Relaxed structures: amorphous Hf76Al24 oxynitride with 50% N

A learned potential made each cell by melting and quenching, and DFT then relaxed it at 0 K.

A cell of the glass, with its volume free (Al10Hf30N30O30), relaxed in r2SCAN+rVV10:
100
Lattice="10.6287 0 0 0 10.6287 0 0 0 10.6287" pbc="T T T"
Hf 8.007 3.894 0.049
O 4.231 5.602 0.054
N 8.531 9.619 0.078
N 1.945 4.375 0.594
Al 4.839 9.306 0.617
Hf 7.472 7.27 0.667
O 5.653 0.316 0.849
O 5.007 3.147 0.975
O 2.704 1.55 1.056
N 8.064 1.916 1.177
Hf 10.406 8.548 1.187
Hf 1.065 2.726 1.277
Hf 2.822 6.321 1.282
N 0.803 6.74 1.384
N 9.709 4.351 1.456
N 1.052 10.118 1.612
Hf 7.593 10.539 1.649
N 3.678 8.276 1.692
O 6.42 5.89 1.904
O 8.903 7.277 2.245
N 6.646 8.719 2.24
Hf 5.343 4.356 2.6
Hf 8.872 2.939 2.847
N 3.885 5.789 2.944
O 9.029 9.887 2.932
Hf 3.566 1.511 2.988
Hf 5.273 7.418 2.994
N 0.141 2.13 3.131
Hf 10.433 6.075 3.147
Hf 2.527 8.983 3.319
Hf 0.207 0.129 3.375
O 7.002 3.55 3.375
N 2.752 3.218 3.487
N 0.672 8.166 3.503
N 2.301 0.294 3.997
N 5.377 1.08 4.006
Hf 8.084 8.179 3.957
O 1.433 5.41 4.187
O 9.715 4.291 4.297
O 4.457 8.783 4.316
Al 3.26 4.955 4.484
N 6.545 6.971 4.559
O 8.233 1.793 4.718
Al 6.459 2.417 4.724
Hf 0.976 3.376 4.766
N 9.393 6.838 4.938
Al 5.524 10.138 4.902
N 5.07 4.085 4.963
O 7.284 9.697 5.351
N 10.499 10.072 5.427
O 2.329 8.81 5.532
Hf 0.303 8.103 5.563
Al 9.331 5.176 5.804
O 3.731 6.371 5.794
O 2.614 4.015 5.984
Hf 5.999 5.754 5.99
Hf 1.839 0.243 6.182
Hf 9.233 0.82 6.209
Al 3.812 8.121 6.228
N 0.507 1.899 6.315
O 6.256 2.323 6.57
O 4.971 9.523 6.58
O 3.557 1.289 6.682
Hf 4.322 3.153 6.71
N 0.189 4.721 6.832
N 7.771 4.75 6.769
O 1.137 7.318 7.214
Hf 7.115 9.082 7.339
Hf 2.175 5.543 7.419
N 6.437 7.088 7.588
O 8.935 7.86 7.632
Al 7.37 3.137 7.668
O 8.883 2.196 7.765
N 8.908 10.233 7.896
Hf 0.169 3.06 8.029
N 2.178 10.089 8.039
N 4.398 4.74 8.073
O 3.597 7.675 8.053
Hf 4.248 0.084 8.266
Hf 8.24 6.109 8.388
O 2.004 3.724 8.563
Al 1.865 8.227 8.611
N 6.316 10.454 8.682
Hf 5.141 6.525 9.086
Al 9.538 8.779 9.116
Hf 8.027 0.679 9.344
O 4.278 1.945 9.268
O 9.43 4.324 9.284
N 6.971 2.612 9.426
O 1.792 6.37 9.38
N 0.614 8.948 9.848
N 6.972 5.6 9.938
Hf 3.531 3.828 9.955
O 0.556 1.817 10.053
N 9.282 7.055 10.124
O 3.643 9.97 10.114
Hf 1.7 0.052 10.301
O 5.768 8.06 10.358
Al 5.621 1.845 10.517
Hf 0.185 5.585 10.485

A cell of the glass, with its volume free (Al9Hf30N29O30), relaxed in r2SCAN+rVV10:
98
Lattice="10.6724 0 0 0 10.6724 0 0 0 10.6724" pbc="T T T"
N 5.456 3.233 0.056
N 2.86 4.261 0.059
Hf 8.332 9.015 0.402
Hf 7.466 6.1 0.549
Hf 3.644 2.378 0.808
O 1.771 9.816 0.949
N 5.499 5.639 1.016
Hf 9.438 3.567 1.148
N 4.089 8.434 1.058
N 4.886 0.61 1.179
N 8.093 1.971 1.164
O 1.142 7.182 1.234
N 9.838 9.966 1.322
Hf 1.741 5.275 1.545
Al 6.136 3.981 1.623
O 0.105 1.826 1.806
N 7.369 7.744 1.815
N 7.879 4.673 2.11
Hf 4.775 6.98 2.436
Hf 3.455 9.856 2.541
Hf 0.217 8.742 2.602
Hf 9.01 0.733 2.654
Al 5.834 1.015 2.743
O 2.807 2.654 2.67
N 0.339 4.325 2.716
O 3.18 5.899 2.734
N 5.708 2.872 2.981
Al 1.07 2.631 3.118
O 7.225 0.121 3.315
O 9.889 7.093 3.289
Hf 7.834 6.948 3.728
N 1.77 9.494 3.714
N 4.483 0.495 3.912
N 4.252 8.414 3.875
N 9.821 10.007 4.02
O 8.88 2.332 4.137
O 5.992 5.816 4.124
Hf 7.402 3.786 4.172
Al 10.554 5.511 4.15
Hf 4.208 2.523 4.46
N 1.039 1.716 4.757
N 8.716 5.312 4.785
O 7.162 8.468 4.865
Al 0.658 10.548 4.972
O 1.169 6.551 5.052
Hf 5.331 9.74 5.148
Hf 2.559 8.186 5.178
Al 9.976 2.333 5.581
N 5.921 3.329 5.582
N 3.158 4.091 5.564
Hf 8.374 10.029 5.557
N 0.356 4.14 5.697
Al 1.788 2.901 5.995
Hf 4.968 5.127 6.003
O 1.121 9.327 6.241
N 6.705 0.28 6.28
Al 1.808 5.378 6.288
O 3.919 1.514 6.442
Al 9.437 4.765 6.382
N 9.884 0.596 6.519
N 3.853 9.278 6.477
O 3.26 6.531 6.552
O 5.867 6.803 6.923
N 8.793 3.148 6.981
O 8.776 8.712 7.101
Hf 5.769 1.792 7.209
O 1.82 2.377 7.676
N 8.818 5.805 7.732
Hf 4.291 7.844 7.84
Hf 10.632 9.296 7.898
O 5.37 4.182 7.973
O 1.168 5.089 8.081
Hf 7.503 7.44 8.091
Hf 3.032 0.649 8.203
Hf 9.212 1.489 8.218
Hf 7.513 4.255 8.429
O 7.321 2.136 8.751
O 1.134 10.635 8.774
O 5.921 8.516 8.908
N 4.911 0.871 8.962
N 0.759 7.798 9.003
O 3.329 9.351 9.131
Hf 10.296 6.136 9.211
O 6.558 5.909 9.314
Hf 1.431 3.428 9.397
O 3.543 6.739 9.449
O 9.426 10.406 9.372
O 10.351 2.319 9.736
Hf 4.648 5.035 9.904
N 8.686 7.401 9.917
N 2.296 1.627 10.219
O 8.508 4.45 10.159
Hf 4.972 9.77 10.304
Hf 2.262 8.124 10.439
Hf 6.567 1.56 10.546
O 6.931 10.222 10.521
Hf 0.474 0.494 10.664
O 0.26 4.77 10.654

A cell of the glass, with its volume free (Al10Hf30N30O30), relaxed in r2SCAN+rVV10:
100
Lattice="10.811 0 0 0 10.811 0 0 0 10.811" pbc="T T T"
N 0.285 0.331 0.031
N 7.862 2.487 0.047
N 8.398 10.464 0.176
Al 1.77 10.033 0.293
O 2.98 0.757 0.74
Hf 8.393 4.437 0.651
Hf 5.74 6.271 0.685
N 1.258 5.769 0.846
Hf 6.013 2.368 1.022
N 10.29 2.917 0.976
Hf 7.788 8.663 1.013
Hf 4.415 9.666 0.993
Hf 9.101 1.124 1.485
O 7.709 6.484 1.528
O 5.744 8.251 1.47
N 6.15 4.371 1.616
N 2.425 9.05 1.741
N 2.564 3.648 1.821
Al 2.981 1.905 2.066
N 4.027 6.304 2.088
Hf 0.609 4.161 2.183
Hf 1.956 7.062 2.29
O 7.209 1.349 2.46
N 4.657 2.331 2.626
O 9.451 4.985 2.572
Hf 4.482 4.365 2.799
O 10.679 7.588 2.841
N 4.618 10.395 2.795
Al 8.873 6.739 2.913
N 8.268 8.669 3.003
O 9.975 0.266 3.182
O 2.039 1.091 3.276
Hf 2.723 9.956 3.581
O 1.474 5.583 3.683
Al 4.671 7.015 3.764
Hf 5.423 0.989 3.891
O 0.08 3.113 3.888
Hf 10.113 9.109 4.046
N 3.11 7.893 4.356
Al 7.269 9.133 4.479
Hf 0.438 1.249 4.599
N 4.925 5.286 4.609
Hf 9.383 4.239 4.694
N 8.401 6.126 4.673
O 5.799 8.1 4.742
O 0.992 10.049 4.75
O 6.919 0.062 4.928
O 3.896 10.706 5.148
N 7.613 3.482 5.366
Hf 1.926 6.481 5.451
O 0.241 7.492 5.521
O 4.608 2.315 5.562
N 8.695 8.947 5.645
Hf 6.779 5.323 5.779
Al 4.248 4.048 5.938
N 9.644 1.353 5.959
Hf 4.244 8.791 6.106
Hf 7.691 1.561 6.187
O 1.711 1.785 6.206
Hf 9.332 7.062 6.407
Al 3.478 1.122 6.476
O 10.283 4.746 6.462
N 2.673 4.8 6.517
N 2.736 7.639 7.099
O 5.239 4.852 7.211
Al 8.454 9.618 7.34
N 7.942 5.783 7.433
Al 10.533 1.052 7.556
O 5.228 7.785 7.627
N 3.896 10.378 7.572
N 6.865 10.499 7.724
Hf 1.737 3.374 7.793
O 3.463 2.281 7.922
O 0.834 10.551 7.879
O 7.741 2.454 8.023
Hf 3.829 6.074 8.034
Hf 9.092 4.027 8.061
N 9.266 8.191 8.179
Hf 2.157 9.222 8.338
O 9.236 0.11 8.399
N 10.674 2.62 8.507
Hf 5.468 9.531 8.802
O 1.967 5.2 8.983
Hf 8.052 6.793 9.251
Hf 7.543 0.94 9.487
Hf 3.738 1.218 9.677
N 9.517 5.173 9.722
Hf 10.058 9.572 9.831
O 1.994 2.745 9.912
N 1.061 8.486 9.935
O 4.243 5.9 10.042
O 6.574 8.062 9.987
N 3.373 9.768 9.957
O 6.967 5.3 10.151
Hf 0.231 6.615 10.155
N 5.64 0.444 10.304
Al 0.335 2.122 10.322
O 4.447 2.956 10.548
Hf 2.897 4.443 10.741
N 9.391 7.78 10.807

A cell of the glass, with its volume free (Al9Hf29N29O28), relaxed in r2SCAN+rVV10:
95
Lattice="10.5579 0 0 0 10.5579 0 0 0 10.5579" pbc="T T T"
N 6.56 3.784 0.046
N 6.949 0.644 0.136
N 1.498 1.445 0.069
O 8.828 5.973 0.094
Hf 7.199 7.311 0.064
Al 2.693 8.576 0.072
Hf 2.37 3.372 0.205
O 0.299 3.955 0.212
O 3.581 10.149 0.269
O 4.186 2.24 0.712
O 6.025 8.918 0.703
N 9.458 10.118 0.751
Al 0.132 0.823 1.174
Al 5.464 3.351 1.41
O 6.063 6.561 1.576
N 3.111 7.77 1.679
Hf 2.861 0.816 1.8
N 8.583 7.887 1.843
Hf 0.017 8.455 1.791
Hf 7.598 9.992 1.82
O 8.855 4.188 1.851
N 0.393 6.073 2.024
Al 9.024 6.017 2.051
N 1.238 10.187 2.147
O 10.101 2.108 2.175
Al 0.157 3.847 2.163
O 4.348 4.644 2.219
N 2.025 3.583 2.321
Hf 2.597 5.928 2.267
Hf 4.986 8.413 2.449
O 4.357 10.387 2.894
N 6.341 3.319 3.074
O 7.907 0.808 3.204
Hf 6.037 5.532 3.23
Hf 8.375 2.664 3.303
N 6.722 8.937 3.407
N 8.081 5.879 3.741
N 2.517 1.359 4.021
O 4.896 7.005 4.013
Hf 3.312 3.612 4.051
O 10.1 3.72 4.089
N 10.377 8.42 4.071
Hf 8.172 7.966 4.244
Hf 1.248 10.074 4.22
N 2.554 5.795 4.274
Al 4.149 0.554 4.514
Al 6.091 3.214 4.923
O 5.043 4.711 5.051
N 10.449 0.632 5.22
Hf 0.756 2.471 5.157
Hf 1.15 7.129 5.275
N 4.958 1.935 5.473
N 7.845 3.113 5.466
Hf 8.714 5.058 5.532
Al 3.995 6.301 5.478
N 2.31 8.829 5.492
O 4.78 9.944 5.694
N 2.439 3.491 5.887
O 0.046 5.485 5.942
O 7.613 9.238 6.023
O 7.724 6.676 6.195
Hf 9.541 9.917 6.446
Hf 6.169 0.528 6.682
O 10.338 8.049 6.733
O 4.848 7.378 6.769
N 2.637 6.16 6.968
N 0.119 2.816 7.108
Hf 3.484 9.214 7.111
Hf 3.778 2.545 7.289
O 8.103 0.646 7.406
Hf 8.713 2.592 7.418
Hf 1.262 4.691 7.41
Hf 6.744 7.867 7.474
N 2.91 0.641 7.709
O 4.702 4.347 8.105
O 5.605 9.7 8.126
N 5.63 1.847 8.243
N 7.898 4.207 8.238
N 10.433 10.205 8.33
Hf 1.134 1.299 8.583
O 2.261 3.188 8.623
O 0.084 6.01 8.556
Hf 3.922 6.23 8.615
Hf 10.186 8.128 8.727
Al 6.168 3.639 8.811
O 3.312 8.207 8.974
N 8.161 8.487 9.012
O 5.952 6.781 9.075
O 9.244 2.083 9.437
Hf 8.568 0.125 9.571
Hf 5.216 0.383 9.815
N 2.675 5.438 10.206
Hf 8.543 3.922 10.258
N 0.871 8.071 10.408
Hf 0.714 5.969 10.451

A cell of the glass, with its volume free (Al9Hf30N29O30), relaxed in r2SCAN+rVV10:
98
Lattice="10.6571 0 0 0 10.6571 0 0 0 10.6571" pbc="T T T"
N 10.606 5.164 0.194
Hf 8.784 6.286 0.171
O 2.109 9.859 0.436
N 3.237 1.629 0.549
N 0.256 2.23 0.463
Al 5.617 7.316 0.545
Al 4.691 4.578 0.614
N 7.343 8.018 0.653
O 10.345 8.029 0.68
O 4.846 8.879 0.892
N 5.812 0.575 0.966
Hf 1.896 3.204 1.309
O 8.444 10.577 1.305
Hf 1.051 6.634 1.44
N 5.763 3.35 1.692
N 5.12 5.992 1.729
Hf 6.669 9.584 1.919
O 8.086 5.845 2.092
Hf 9.993 1.103 2.172
Hf 4.711 1.736 2.29
O 2.119 5.076 2.323
Al 2.218 9.723 2.271
N 2.241 7.949 2.655
O 0.729 10.529 2.92
O 2.822 2.514 2.972
N 10.595 2.969 3.059
Hf 6.53 4.835 3.113
O 3.389 0.005 3.311
Hf 3.839 6.554 3.273
N 10.541 6.569 3.432
Al 8.713 6.999 3.392
O 8.044 8.71 3.459
O 6.019 10.602 3.64
N 9.047 0.84 3.937
Hf 0.777 4.642 3.964
Al 1.271 7.61 4.202
N 4.855 8.063 4.153
O 7.583 3.369 4.293
O 4.945 2.303 4.398
Al 4.569 9.812 4.401
Al 9.285 2.703 4.488
N 5.006 5.276 4.576
N 7.702 6.186 4.705
Hf 3.082 1.731 4.787
O 2.27 6.146 4.767
Hf 7.663 10.25 4.901
Hf 0.055 10.606 5.082
O 2.171 3.54 5.343
N 10.171 4.201 5.493
Hf 5.991 7.045 5.547
N 1.254 8.886 5.516
N 4.17 0.112 5.934
Hf 6.253 2.928 5.86
O 1.522 1.05 6
O 9.779 1.842 6.091
Hf 3.366 5.077 6.32
Hf 8.813 5.465 6.269
N 6.656 8.951 6.288
N 7.067 1.148 6.438
N 9.273 9.916 6.356
O 9.94 7.112 6.745
Hf 0.634 3.057 6.842
Al 0.947 7.728 6.995
O 7.522 4.066 7.055
N 4.844 3.74 7.23
O 4.762 6.439 7.159
Hf 2.568 10.191 7.229
O 7.327 6.572 7.384
Hf 8.364 8.374 7.423
Hf 5.648 10.459 7.4
N 2.144 6.343 7.516
Hf 8.753 0.98 7.706
O 2.294 3.787 7.862
O 10.448 4.421 8.19
Hf 6.178 5.112 8.301
N 1.514 8.842 8.342
O 10.641 1.87 8.467
N 4.235 9.346 8.48
N 2.671 1.06 8.553
Hf 3.517 7.456 8.709
O 7.816 9.953 8.68
Hf 3.799 2.791 8.908
N 5.35 1.222 9.022
O 9.024 7.608 9.229
Hf 1.497 5.261 9.283
N 8.245 1.975 9.506
O 5.178 6.52 9.671
Hf 9.68 3.371 9.778
O 5.495 3.849 9.814
O 7.944 4.864 9.76
O 10.5 10.121 9.894
Hf 1.251 0.878 9.952
Al 1.048 8.642 10.103
N 2.109 7.032 10.301
Hf 4.239 10.584 10.327
Hf 6.503 2.132 10.44
N 2.973 4.229 10.41
Hf 8.758 9.288 10.411

A cell of the glass, with its volume free (Al10Hf30N30O30), relaxed in r2SCAN+rVV10:
100
Lattice="10.7098 0 0 0 10.7098 0 0 0 10.7098" pbc="T T T"
Hf 9.443 5.653 0.19
N 0.89 6.073 0.218
O 8.982 1.827 0.34
O 8.988 7.662 0.319
Hf 7.421 3.202 0.478
Al 6.035 5.873 0.597
Hf 4.39 8.295 0.624
Al 4.291 3.221 0.692
Hf 1.348 8.112 0.672
N 1.239 1.571 0.789
N 2.869 9.667 1.123
N 10.372 4.071 1.31
Hf 7.577 8.973 1.327
Hf 10.196 0.498 1.399
N 2.628 3.903 1.363
N 7.653 5.328 1.447
N 5.672 9.63 1.415
O 3.794 1.554 1.533
O 5.754 3.172 1.739
O 5.057 6.75 1.872
N 0.212 9.269 1.894
Hf 1.351 5.474 2.219
N 8.352 10.567 2.163
N 2.441 7.284 2.376
O 7.948 2.585 2.521
Hf 4.607 0.031 2.67
Hf 2.005 2.339 2.683
Al 9.639 3.198 2.766
O 8.266 7.927 2.984
Al 8.312 6.098 3.149
N 10.359 6.417 3.175
Al 10.046 8.24 3.196
Hf 2.065 9.377 3.203
N 10.548 1.587 3.283
Al 4.058 7.212 3.284
Hf 6.523 3.89 3.532
O 2.614 0.587 3.601
Hf 7.758 0.922 3.794
O 8.891 4.392 3.881
N 4.018 8.981 3.911
N 1.42 4.156 3.977
O 6.783 5.769 4.222
N 5.836 0.382 4.291
N 4.565 3.499 4.292
N 0.435 9.233 4.525
O 4.138 6.278 4.722
Al 10.647 0.382 4.773
O 7.056 2.584 5.016
Hf 10.488 5.199 4.966
O 8.909 0.023 5.174
Hf 3.108 4.559 5.297
O 6.657 8.197 5.314
Hf 5.102 2.036 5.604
Hf 5.11 9.531 5.656
N 9.437 7.05 5.791
Hf 5.742 6.372 6.053
O 0.845 0.949 6.222
Hf 0.534 8.043 6.204
Hf 8.272 8.972 6.26
N 1.23 5.752 6.505
N 2.786 2.934 6.648
N 4.155 0.365 6.682
N 9.639 4.081 6.753
Al 2.533 1.118 6.95
O 4.302 5.247 6.975
O 7.008 5.129 7.121
N 4.922 8.025 7.259
N 10.117 9.361 7.339
O 6.733 10.146 7.259
Hf 1.004 3.769 7.408
Hf 8.843 5.903 7.404
O 2.118 8.137 7.425
N 5.701 2.715 7.452
Hf 7.713 3.151 7.88
O 8.831 1.39 8.043
N 7.946 7.761 7.981
Hf 10.689 0.557 8.109
Al 3.522 8.63 8.302
O 2.009 0.336 8.549
Hf 5.315 1.056 8.634
Hf 4.216 3.999 8.569
Hf 6.325 8.629 8.682
Hf 1.544 6.516 8.815
O 0.445 2.501 8.879
O 10.123 6.456 8.879
N 2.16 4.571 8.982
Hf 9.477 8.584 9.258
O 4.482 9.789 9.39
O 8.38 4.369 9.547
N 6.863 1.911 9.641
O 0.767 8.486 9.56
Al 8.329 0.795 9.741
N 3.918 2.133 9.698
O 3.158 7.545 9.758
O 7.674 9.783 9.929
O 9.996 10.56 9.919
N 5.258 4.546 10.287
O 6.111 7.453 10.379
Hf 2.745 0.614 10.543
Hf 1.17 3.537 10.612
